Relaxed crystal structures

Fe2AsN (P4/mmm), relaxed in r2SCAN:
{"group": "P4/mmm", "cell": {"a": 3.789, "c": 3.614}, "sites": [["Fe", "2f", 0, 0.5, 0], ["N", "1a", 0, 0, 0], ["As", "1d", 0.5, 0.5, 0.5]]}

Fe2GeAs (P-6m2), relaxed in r2SCAN:
{"group": "P-6m2", "cell": {"a": 3.68, "c": 5.075}, "sites": [["Fe", "2g", 0, 0, 0.2518], ["Ge", "1c", "1/3", "2/3", 0], ["As", "1f", "2/3", "1/3", 0.5]]}

FeGeAs (Pmn21), relaxed in r2SCAN:
{"group": "Pmn2_1", "cell": {"a": 2.819, "b": 5.537, "c": 6.159}, "sites": [["Fe", "2a", 0, 0.7591, 0], ["As", "2a", 0, 0.9207, 0.3727], ["Ge", "2a", 0, 0.5736, 0.6356]]}

Fe2GeAs3 (P21), relaxed in r2SCAN:
{"group": "P2_1", "cell": {"a": 5.39, "b": 6.067, "c": 5.702, "beta": 89.98}, "sites": [["Fe", "2a", 0.7566, 0.0063, 0.3686], ["Fe", "2a", 0.753, 0, 0.8796], ["As", "2a", 0.9294, 0.3786, 0.3752], ["As", "2a", 0.9224, 0.3622, 0.8776], ["Ge", "2a", 0.5726, 0.6388, 0.3749], ["As", "2a", 0.5743, 0.6386, 0.8775]]}
